Relaxed structures from a DFT study of interstitial H near the interface of amorphous HfO2 on amorphous In3GaZn2O8

They can include metastable forms and reference structures, such as a clean host or a free molecule. Learned potentials proposed many of the starting structures, and made any amorphous part.

A periodic cell (Ga10HHf40In30O160Zn20, charge +1), relaxed in r2SCAN:
261
Lattice="11 0 0 0 11 0 0 0 26.6804" pbc="T T T"
O 4.349 5.733 0.335
In 1.724 9.245 0.268
O 5.066 0.005 0.516
Ga 0.841 4.076 0.748
O 3.473 8.254 0.731
In 9.632 1.829 0.944
O 10.512 5.39 0.919
Zn 5.048 1.875 1.062
O 0.4 7.783 1.14
O 6.997 5.293 1.43
Zn 6.902 7.382 1.422
O 7.411 9.642 1.478
O 8.85 7.332 1.603
In 9.608 9.384 1.785
O 0.573 2.61 1.919
O 0.693 10.215 1.905
In 1.875 0.955 1.971
O 1.94 5.045 1.991
In 4.864 9.498 1.957
In 3.65 6.502 2.111
Zn 7.204 0.419 2.233
In 8.876 5.255 2.333
O 3.558 2.168 2.403
Zn 5.893 4.117 2.435
Ga 0.724 6.442 2.413
O 9.222 0.404 2.467
O 6.403 2.271 2.49
O 9.137 3.197 2.775
O 5.383 7.601 2.767
O 3.126 10.409 2.922
Zn 3.005 3.795 3.301
O 2.106 7.327 3.309
O 4.586 5.014 3.478
O 5.785 10.708 3.541
O 10.507 5.883 3.68
In 1.536 9.245 3.691
Zn 4.249 0.867 3.792
Zn 7.724 2.429 3.926
O 10.255 9.08 3.884
In 10.965 3.398 3.999
O 7.893 5.624 4.245
O 0.67 1.29 4.257
In 9.946 0.122 4.483
In 5.756 6.575 4.662
In 9.227 7.372 4.654
O 1.835 3.923 4.808
O 7.999 0.677 4.916
O 7.271 8.085 4.918
In 6.632 9.941 5.325
O 3.463 1.361 5.437
O 7.02 3.11 5.632
O 9.756 3.583 5.696
O 3.826 6.906 5.688
O 1.833 9.312 5.754
Ga 8.074 4.65 5.851
In 1.51 1.199 6.212
In 2.589 5.264 6.212
O 4.727 9.704 6.314
O 6.305 5.507 6.369
O 10.627 0.062 6.509
O 9.89 7.932 6.542
Ga 3.331 8.467 6.514
Ga 4.221 0.412 6.816
Zn 5.48 3.616 6.85
In 7.645 1.461 6.858
Zn 0.291 9.189 6.951
O 7.417 10.403 7.245
O 5.564 1.569 7.336
O 3.801 4.227 7.498
O 8.804 5.301 7.455
O 0.996 5.533 7.473
In 10.553 3.99 7.693
O 2.729 0.334 7.879
O 0.795 2.26 7.923
Ga 9.153 7.041 7.926
O 8.915 2.24 8.246
Zn 6.352 6.064 8.176
O 2.821 8.11 8.259
In 10.298 0.588 8.556
O 6.319 4.083 8.807
O 7.548 7.539 8.751
O 0.447 9.766 8.849
Zn 1.462 6.735 8.962
In 7.004 9.601 9.097
Zn 5.276 1.258 9.225
O 10.413 7.036 9.279
Zn 2.099 1.961 9.352
In 4.294 4.475 9.55
In 2.606 9.805 9.504
O 4.993 10.37 9.591
O 8.988 10.125 9.749
In 7.989 3.442 9.835
O 10.041 4.258 9.803
O 5.274 6.439 9.827
O 3.97 2.454 9.867
O 7.001 1.387 10.229
O 2.64 5.675 10.231
Ga 10.496 8.816 10.258
O 10.526 1.237 10.504
O 2.332 0.467 10.716
O 1.315 8.057 10.71
Ga 9.818 5.934 10.783
In 6.998 7.05 11.036
H 6.454 1.413 11.079
In 3.761 7.211 11.107
O 1.677 2.991 11.185
O 8.019 5.267 11.199
O 6.627 9.071 11.173
O 9.161 7.687 11.317
In 8.738 0.566 11.355
In 10.649 3.067 11.619
O 3.536 9.173 11.58
Ga 5.149 10.123 11.583
O 8.572 2.714 11.816
Zn 0.835 0.394 11.891
In 3.557 1.946 11.918
O 4.072 4.092 12.074
In 2.046 4.819 12.119
O 10.766 9.736 12.059
O 5.441 0.921 12.226
O 10.885 5.274 12.176
O 5.383 6.773 12.546
In 1.338 8.371 12.786
Zn 8.075 4.218 12.948
In 9.122 8.789 13.117
O 8.048 10.684 13.055
O 10.8 1.485 13.156
O 2.583 6.612 13.186
Ga 4.993 5.107 13.268
O 2.588 0.989 13.532
O 5.206 9.875 13.656
O 6.401 4.089 13.794
O 1.212 3.926 13.942
O 10.711 7.529 13.875
O 7.714 7.66 14.046
Zn 5.869 8.062 13.992
Hf 6.37 0.428 14.26
Zn 3.378 10.381 14.342
O 9.223 4.607 14.43
Hf 10.989 5.612 14.393
Zn 9.793 0.709 14.735
Hf 1.179 2.033 14.701
O 2.246 8.781 14.666
O 4.319 5.306 14.997
O 5.199 1.936 15.093
O 8.083 0.434 15.421
Hf 3.144 7.007 15.351
O 0.498 10.947 15.384
Zn 8.29 6.722 15.578
O 10.437 2.427 15.672
O 4.902 7.994 15.673
Hf 5.821 3.906 15.78
O 1.497 5.92 15.836
O 2.463 2.389 16.221
O 5.847 10.763 16.175
O 10.011 5.975 16.265
O 3.117 10.733 16.286
O 7.489 2.813 16.376
Hf 9.264 3.877 16.445
O 6.95 5.461 16.385
Hf 1.372 9.741 16.688
Hf 4.341 1.214 16.857
O 7.652 7.96 17.043
Hf 5.82 8.943 17.214
Hf 7.801 0.939 17.347
O 4.657 3.416 17.347
O 2.509 7.845 17.279
O 10.811 8.306 17.381
O 0.147 4.123 17.592
Hf 0.658 6.434 17.67
O 9.493 10.702 17.669
Hf 2.03 3.329 17.915
O 8.634 4.664 18.22
O 5.949 1.285 18.316
O 9.249 2.099 18.253
Hf 9.051 8.822 18.341
Hf 7.082 6.032 18.357
O 5.314 7.396 18.431
O 4.498 9.915 18.527
O 7.233 10.041 18.525
O 1.302 10.681 18.479
O 3.366 1.885 18.676
O 2.197 5.194 18.72
O 0.901 2.149 19.125
Hf 10.495 0.577 19.241
O 5.986 4.824 19.35
Hf 5.244 3.008 19.449
Hf 10.063 3.693 19.442
Hf 3.611 8.16 19.379
O 10.688 5.883 19.506
O 8.352 7.203 19.493
O 1.496 7.727 19.736
O 10.021 9.495 20.002
Hf 5.911 10.711 20.048
Hf 2.511 0.678 20.097
O 6.836 2.44 20.502
Hf 1.536 5.787 20.647
O 4.525 1.047 20.731
O 9.832 1.954 20.712
O 8.723 4.511 20.738
O 3.632 6.59 20.662
O 2.726 9.711 20.739
O 5.094 9.046 20.914
O 0.645 0.19 21.011
O 0.498 4.001 21.041
O 4.288 3.695 21.139
Hf 9.301 6.358 21.147
Hf 0.71 9.079 21.198
O 7.344 10.67 21.394
O 2.305 1.931 21.719
O 0.11 6.987 21.884
Hf 7.499 3.481 21.996
Hf 0.324 2.149 22.089
O 8.033 7.619 22.097
Hf 4.406 5.496 22.218
O 6.42 5.201 22.387
O 2.267 5.641 22.541
Hf 3.913 9.133 22.596
Hf 4.156 2.153 22.655
Hf 8.213 9.531 22.672
O 1.969 8.565 22.828
O 10.228 9.403 22.801
O 4.198 0.033 23.116
O 8.867 5.374 23.09
O 6.196 2.359 23.255
O 8.905 2.612 23.281
O 4.81 7.366 23.279
O 4.04 4.055 23.624
O 0.609 0.673 23.728
O 0.447 3.254 23.818
Hf 7.265 6.587 23.806
Hf 1.357 6.867 23.832
O 7.277 8.648 24.271
O 8.62 10.92 24.264
Hf 9.733 4.203 24.544
O 3.219 1.838 24.562
Hf 7.526 1.705 24.684
Hf 10.515 10.248 24.695
O 6.136 0.186 24.925
O 10.937 5.907 24.911
O 3.749 9.195 24.861
O 5.762 5.789 25.001
O 2.806 6.298 25.059
O 0.587 8.499 25.248
Hf 4.129 0.116 25.26
Hf 1.182 1.894 25.27
O 8.059 3.504 25.503
O 8.405 6.266 25.505
Hf 3.866 4.309 25.596
Hf 4.49 7.375 25.593
Hf 7.283 9.885 26.076
O 10.848 0.567 26.206
O 10.61 3.124 26.2
O 9.292 9.144 26.225
O 5.307 3.142 26.339
O 2.18 3.501 26.294
Zn 6.77 4.685 26.301
Hf 10.036 7.106 26.357
O 2.386 0.305 26.509
O 6.04 8.286 26.563
O 7.925 0.957 26.653

A periodic cell (Ga10HHf40In30O160Zn20, net moment 1 μB), relaxed in r2SCAN:
261
Lattice="11 0 0 0 11 0 0 0 26.6804" pbc="T T T"
O 4.345 5.745 0.328
In 1.721 9.257 0.266
O 5.063 0.016 0.514
Ga 0.837 4.088 0.745
O 3.472 8.267 0.724
O 10.506 5.399 0.913
In 9.623 1.841 0.954
Zn 5.065 1.882 1.084
O 0.4 7.792 1.129
O 7.002 5.304 1.429
Zn 6.901 7.392 1.422
O 7.412 9.663 1.479
O 8.848 7.346 1.582
In 9.608 9.394 1.795
O 0.581 2.618 1.916
O 0.696 10.22 1.903
In 1.877 0.96 1.987
O 1.939 5.059 1.982
In 4.861 9.513 1.958
In 3.654 6.512 2.108
Zn 7.216 0.424 2.281
In 8.88 5.269 2.341
O 3.567 2.166 2.418
Ga 0.728 6.46 2.408
O 9.229 0.412 2.48
O 6.424 2.281 2.507
Zn 5.922 4.124 2.461
O 9.139 3.204 2.762
O 5.381 7.615 2.757
O 3.124 10.416 2.933
Zn 3.022 3.805 3.295
O 2.111 7.346 3.295
O 4.594 5.027 3.467
O 5.779 10.716 3.541
O 10.503 5.925 3.669
In 1.53 9.255 3.705
Zn 4.238 0.864 3.832
O 10.257 9.092 3.889
Zn 7.746 2.443 3.969
In 10.986 3.391 3.988
O 7.883 5.629 4.236
O 0.685 1.281 4.26
In 9.939 0.13 4.517
In 5.762 6.591 4.659
In 9.233 7.38 4.676
O 1.849 3.95 4.79
O 8 0.701 4.945
O 7.278 8.107 4.871
In 6.632 9.954 5.324
O 3.492 1.359 5.485
O 9.777 3.653 5.643
O 7.036 3.106 5.674
O 3.83 6.924 5.672
O 1.843 9.309 5.76
Ga 8.075 4.661 5.856
In 1.531 1.178 6.227
In 2.598 5.278 6.214
O 4.736 9.724 6.332
O 6.306 5.526 6.359
O 10.653 0.052 6.519
Ga 3.35 8.479 6.525
O 9.893 7.953 6.555
Ga 4.25 0.429 6.901
Zn 5.484 3.603 6.858
In 7.618 1.443 6.961
Zn 0.316 9.183 6.979
O 7.456 10.366 7.206
O 5.557 1.585 7.424
O 8.815 5.333 7.439
O 3.811 4.243 7.494
O 1.002 5.541 7.468
In 10.561 3.989 7.671
O 2.72 0.317 7.893
O 0.839 2.27 7.919
Ga 9.137 7.07 7.942
O 9.059 2.335 8.098
Zn 6.358 6.084 8.167
O 2.841 8.101 8.264
In 10.305 0.585 8.563
O 6.336 4.098 8.765
O 7.529 7.573 8.75
O 0.497 9.768 8.86
Zn 1.466 6.729 8.968
In 7.021 9.702 9.102
O 10.409 7.028 9.284
Zn 5.41 1.325 9.436
Zn 2.119 1.949 9.351
In 4.314 4.469 9.545
In 2.637 9.81 9.513
O 4.953 10.39 9.598
O 7.28 1.162 9.708
O 9.057 10.028 9.733
In 7.991 3.361 9.769
O 10.03 4.246 9.8
O 5.271 6.433 9.822
O 3.969 2.454 9.882
O 2.648 5.65 10.23
Ga 10.514 8.801 10.255
O 10.434 1.206 10.519
O 2.308 0.463 10.737
O 1.334 8.016 10.707
Ga 9.798 5.914 10.779
In 7.007 7.073 11.001
In 3.753 7.205 11.096
O 1.646 2.973 11.187
H 6.15 3.107 11.25
O 8.004 5.268 11.172
O 6.638 9.103 11.17
In 8.541 0.556 11.259
O 9.163 7.667 11.334
In 10.603 3.039 11.59
O 3.535 9.161 11.604
Ga 5.14 10.135 11.568
O 8.501 2.688 11.781
Zn 0.765 0.39 11.853
In 3.543 1.929 11.933
O 4.033 4.078 12.118
In 2.019 4.804 12.108
O 10.806 9.697 12.077
O 5.419 0.898 12.238
O 10.864 5.249 12.18
O 5.385 6.773 12.538
In 1.349 8.357 12.787
Zn 8.048 4.223 12.905
In 9.133 8.797 13.107
O 8.072 10.702 13.055
O 10.812 1.512 13.156
O 2.58 6.599 13.197
Ga 4.975 5.116 13.269
O 2.597 0.998 13.571
O 5.206 9.862 13.679
O 6.396 4.115 13.805
O 10.713 7.515 13.88
O 1.219 3.935 13.962
Zn 5.866 8.053 13.986
O 7.719 7.7 14.069
Hf 6.357 0.43 14.226
Zn 3.378 10.376 14.339
O 9.197 4.604 14.415
Hf 10.975 5.601 14.385
Zn 9.77 0.722 14.678
Hf 1.173 2.04 14.695
O 2.238 8.781 14.682
O 4.312 5.309 15.009
O 5.198 1.942 15.096
O 8.072 0.455 15.408
Hf 3.136 7.001 15.353
O 0.472 10.948 15.384
Zn 8.284 6.721 15.571
O 10.423 2.431 15.67
O 4.896 7.987 15.677
Hf 5.812 3.91 15.777
O 1.486 5.923 15.842
O 2.456 2.388 16.23
O 5.848 10.773 16.182
O 9.998 5.967 16.262
O 3.11 10.733 16.292
O 7.478 2.822 16.388
Hf 9.252 3.876 16.434
O 6.941 5.467 16.387
Hf 1.359 9.749 16.671
Hf 4.336 1.217 16.851
O 7.643 7.959 17.049
Hf 5.814 8.948 17.206
Hf 7.788 0.936 17.331
O 2.507 7.84 17.295
O 4.647 3.423 17.351
O 10.802 8.304 17.378
O 0.139 4.124 17.595
Hf 0.647 6.433 17.665
O 9.482 10.7 17.666
Hf 2.023 3.33 17.915
O 8.625 4.664 18.22
O 5.941 1.289 18.319
O 9.24 2.095 18.255
Hf 9.043 8.823 18.337
Hf 7.075 6.035 18.353
O 5.306 7.401 18.433
O 4.491 9.916 18.529
O 7.226 10.042 18.527
O 1.29 10.683 18.476
O 3.36 1.89 18.679
O 2.188 5.197 18.724
O 0.894 2.15 19.127
Hf 10.486 0.578 19.235
Hf 5.236 3.011 19.444
Hf 10.052 3.692 19.436
O 5.978 4.829 19.352
Hf 3.595 8.161 19.36
O 10.679 5.885 19.508
O 8.345 7.204 19.494
O 1.481 7.731 19.742
O 10.011 9.498 20.003
Hf 5.906 10.716 20.043
Hf 2.502 0.68 20.091
O 6.827 2.449 20.506
Hf 1.527 5.791 20.645
O 4.518 1.052 20.73
O 9.825 1.955 20.712
O 8.717 4.514 20.738
O 3.622 6.599 20.66
O 2.721 9.714 20.734
O 5.094 9.056 20.919
O 0.638 0.194 21.01
O 0.489 4.004 21.042
O 4.278 3.702 21.137
Hf 9.295 6.361 21.144
Hf 0.703 9.085 21.195
O 7.34 10.68 21.392
O 2.298 1.934 21.717
O 0.101 6.991 21.888
Hf 7.491 3.49 21.995
Hf 0.316 2.155 22.085
O 8.03 7.626 22.095
Hf 4.398 5.504 22.212
O 6.412 5.21 22.384
O 2.261 5.647 22.54
Hf 3.909 9.141 22.59
Hf 4.149 2.159 22.651
Hf 8.208 9.54 22.669
O 1.964 8.572 22.825
O 10.223 9.411 22.801
O 4.191 0.041 23.115
O 8.859 5.38 23.088
O 6.189 2.368 23.255
O 8.899 2.62 23.28
O 4.804 7.373 23.277
O 4.036 4.064 23.623
O 0.605 0.681 23.729
O 0.438 3.26 23.817
Hf 7.259 6.597 23.804
Hf 1.351 6.876 23.829
O 7.271 8.659 24.269
O 8.616 10.93 24.258
Hf 9.727 4.213 24.543
O 3.214 1.847 24.559
Hf 7.524 1.714 24.682
Hf 10.508 10.257 24.695
O 6.132 0.197 24.923
O 10.932 5.915 24.909
O 3.747 9.206 24.859
O 5.759 5.797 25
O 2.803 6.31 25.056
O 0.584 8.51 25.243
Hf 4.125 0.127 25.261
Hf 1.175 1.901 25.273
O 8.049 3.517 25.496
O 8.401 6.277 25.498
Hf 3.865 4.317 25.595
Hf 4.487 7.386 25.591
Hf 7.28 9.9 26.081
O 10.843 0.576 26.206
O 10.602 3.131 26.201
O 9.287 9.158 26.221
O 5.298 3.147 26.348
O 2.174 3.515 26.286
Zn 6.763 4.692 26.306
Hf 10.029 7.119 26.356
O 2.383 0.317 26.509
O 7.928 0.97 26.644
O 6.04 8.297 26.561

A periodic cell (Ga10HHf40In30O160Zn20, net moment 1 μB), relaxed in r2SCAN:
261
Lattice="11 0 0 0 11 0 0 0 26.6804" pbc="T T T"
O 4.339 5.709 0.323
In 1.727 9.243 0.282
O 5.064 10.979 0.509
Ga 0.836 4.066 0.744
O 3.477 8.237 0.723
In 9.621 1.818 0.943
O 10.504 5.373 0.9
Zn 5.035 1.856 1.055
O 0.412 7.755 1.126
O 6.976 5.28 1.428
Zn 6.902 7.379 1.422
O 7.418 9.621 1.47
O 8.854 7.319 1.579
In 9.621 9.367 1.794
O 0.55 2.603 1.902
O 0.706 10.18 1.923
O 1.93 5.017 2.012
In 4.849 9.486 1.968
In 1.839 0.942 2.051
In 3.652 6.473 2.104
Zn 7.214 0.383 2.26
In 8.866 5.25 2.314
O 3.541 2.158 2.392
Ga 0.729 6.435 2.417
O 9.229 0.385 2.468
O 6.372 2.233 2.502
Zn 5.901 4.094 2.464
O 9.109 3.186 2.742
O 5.38 7.584 2.76
O 3.131 10.394 2.957
Zn 2.996 3.77 3.335
O 2.12 7.306 3.31
O 4.57 4.994 3.483
O 5.799 10.672 3.548
O 10.512 5.849 3.673
Zn 4.297 0.88 3.765
In 1.565 9.217 3.761
Zn 7.731 2.393 3.918
O 10.277 9.053 3.891
In 10.937 3.417 3.972
O 0.686 1.288 4.209
O 7.883 5.624 4.215
In 9.971 0.103 4.499
In 5.746 6.567 4.662
In 9.231 7.358 4.673
O 8.02 0.658 4.924
O 1.825 3.818 4.873
O 7.264 8.062 4.95
O 3.502 1.383 5.402
In 6.646 9.928 5.351
O 7.01 3.087 5.604
O 9.74 3.601 5.677
Ga 8.053 4.639 5.816
O 3.846 6.868 5.763
O 1.871 9.174 5.833
In 1.534 1.414 6.165
In 2.574 5.235 6.232
O 6.282 5.456 6.34
O 4.738 9.7 6.372
O 10.712 0.117 6.51
O 9.876 8.002 6.545
Ga 3.388 8.422 6.611
Ga 4.222 0.429 6.793
Zn 5.457 3.59 6.816
In 7.649 1.47 6.866
Zn 0.298 9.235 6.957
O 5.566 1.563 7.342
O 7.443 10.412 7.256
O 8.773 5.366 7.403
O 0.952 5.564 7.445
O 3.765 4.148 7.5
In 10.486 4.019 7.7
O 2.715 0.433 7.835
O 0.797 2.343 7.926
Ga 9.117 7.104 7.908
Zn 6.444 6.021 8.139
O 8.956 2.282 8.201
O 2.957 8.114 8.438
In 10.32 0.616 8.551
O 7.521 7.575 8.743
O 6.335 4.06 8.78
O 0.493 9.77 8.879
Zn 1.35 6.695 8.971
In 7.015 9.648 9.109
Zn 5.348 1.29 9.253
Zn 2.097 2.083 9.342
O 10.355 7.051 9.275
In 2.614 9.989 9.425
In 4.334 4.452 9.53
O 4.923 10.392 9.623
O 5.311 6.41 9.745
O 9.025 10.101 9.744
O 9.987 4.272 9.814
O 3.986 2.447 9.896
In 7.957 3.366 9.867
O 2.651 5.646 10.147
O 7.038 1.366 10.176
Ga 10.493 8.802 10.27
O 10.472 1.268 10.508
In 3.694 7.398 10.575
O 2.287 0.546 10.731
O 1.268 7.903 10.742
Ga 9.76 5.937 10.791
O 1.644 3.068 11.147
In 6.945 7.057 11.053
O 7.963 5.271 11.202
O 6.592 9.091 11.158
In 8.646 0.588 11.306
O 9.117 7.689 11.328
H 6.099 1.315 11.462
O 3.449 9.164 11.58
Ga 5.085 10.082 11.581
In 10.631 3.09 11.659
Zn 0.756 0.383 11.841
In 3.465 2.022 11.922
O 8.565 2.724 11.884
O 10.794 9.7 12.047
O 4.029 4.123 12.083
In 2.03 4.913 12.057
O 5.457 0.968 12.178
O 10.861 5.297 12.172
O 5.233 6.845 12.469
In 1.365 8.359 12.791
Zn 8.097 4.276 12.964
In 9.113 8.796 13.117
O 8.05 10.701 13.055
O 10.833 1.477 13.164
Ga 4.97 5.18 13.225
O 2.24 6.499 13.452
O 2.651 1.038 13.568
O 5.186 9.938 13.604
O 6.388 4.163 13.749
O 1.204 3.908 13.909
O 10.68 7.59 13.93
Zn 5.796 8.072 13.932
O 7.655 7.689 14.025
Hf 6.422 0.416 14.305
O 9.272 4.679 14.422
Hf 0.091 5.675 14.395
Zn 3.372 10.4 14.369
Zn 9.812 0.716 14.727
Hf 1.192 2.058 14.695
O 2.263 8.797 14.692
O 4.342 5.341 14.988
O 5.25 1.945 15.062
O 8.12 0.38 15.45
Hf 3.121 6.987 15.386
O 0.513 10.96 15.394
Zn 8.323 6.738 15.524
O 4.888 8.023 15.647
O 10.436 2.436 15.672
Hf 5.854 3.928 15.733
O 1.536 5.846 15.951
O 2.485 2.424 16.218
O 5.841 10.758 16.157
O 7.528 2.809 16.33
O 10.047 6.009 16.274
O 3.123 10.768 16.309
Hf 9.286 3.918 16.412
O 7.002 5.456 16.357
Hf 1.38 9.754 16.686
Hf 4.356 1.256 16.837
O 7.662 7.953 17.032
Hf 5.824 8.928 17.195
O 4.716 3.419 17.315
O 2.518 7.854 17.306
Hf 7.825 0.953 17.36
O 10.823 8.324 17.39
O 0.128 4.111 17.611
Hf 0.652 6.45 17.708
O 9.51 10.703 17.679
Hf 2.008 3.337 17.916
O 8.636 4.653 18.209
O 5.958 1.288 18.299
O 9.24 2.082 18.293
Hf 7.103 6.029 18.334
Hf 9.052 8.825 18.334
O 5.315 7.382 18.405
O 4.514 9.895 18.524
O 7.241 10.044 18.507
O 1.311 10.681 18.487
O 3.377 1.911 18.666
O 2.199 5.176 18.75
O 0.903 2.139 19.13
Hf 10.5 0.566 19.259
O 5.994 4.835 19.336
Hf 5.258 3.018 19.435
Hf 10.055 3.681 19.448
Hf 3.609 8.149 19.363
O 10.683 5.87 19.519
O 8.36 7.198 19.483
O 1.486 7.711 19.734
O 10.021 9.488 20.005
Hf 5.914 10.698 20.035
Hf 2.521 0.676 20.08
O 6.841 2.446 20.494
O 4.532 1.035 20.716
O 9.84 1.942 20.731
O 8.713 4.508 20.729
Hf 1.534 5.774 20.661
O 3.634 6.591 20.663
O 2.735 9.7 20.723
O 5.108 9.038 20.912
O 0.661 0.179 21.017
O 0.494 3.994 21.049
O 4.299 3.691 21.128
Hf 9.3 6.35 21.15
Hf 0.717 9.072 21.197
O 7.354 10.662 21.376
O 2.315 1.927 21.707
O 0.11 6.978 21.89
Hf 7.503 3.476 21.999
Hf 0.337 2.14 22.098
O 8.033 7.613 22.09
Hf 4.411 5.49 22.212
O 6.422 5.193 22.384
O 2.273 5.634 22.544
Hf 4.161 2.143 22.647
Hf 3.922 9.122 22.588
Hf 8.219 9.527 22.663
O 1.976 8.557 22.818
O 10.234 9.396 22.796
O 4.193 0.024 23.107
O 8.865 5.362 23.082
O 6.197 2.347 23.244
O 8.903 2.606 23.285
O 4.822 7.355 23.273
O 4.043 4.044 23.611
O 0.614 0.664 23.733
O 0.451 3.244 23.818
Hf 7.263 6.582 23.807
Hf 1.357 6.865 23.835
O 7.283 8.644 24.26
O 8.623 10.915 24.252
Hf 9.734 4.191 24.545
O 3.224 1.833 24.556
Hf 7.524 1.694 24.685
Hf 10.515 10.236 24.698
O 3.76 9.181 24.848
O 6.134 0.175 24.917
O 10.936 5.898 24.9
O 5.761 5.772 24.996
O 2.808 6.287 25.049
O 0.594 8.491 25.244
Hf 4.124 0.103 25.258
Hf 1.185 1.873 25.285
O 8.053 3.497 25.499
O 8.407 6.256 25.493
Hf 3.865 4.287 25.584
Hf 4.49 7.361 25.592
Hf 7.282 9.874 26.074
O 10.844 0.547 26.209
O 10.604 3.103 26.187
O 9.292 9.133 26.213
O 5.304 3.112 26.319
O 2.172 3.502 26.283
Zn 6.758 4.666 26.305
Hf 10.037 7.099 26.35
O 2.384 0.296 26.499
O 6.051 8.262 26.544
O 7.923 0.943 26.641
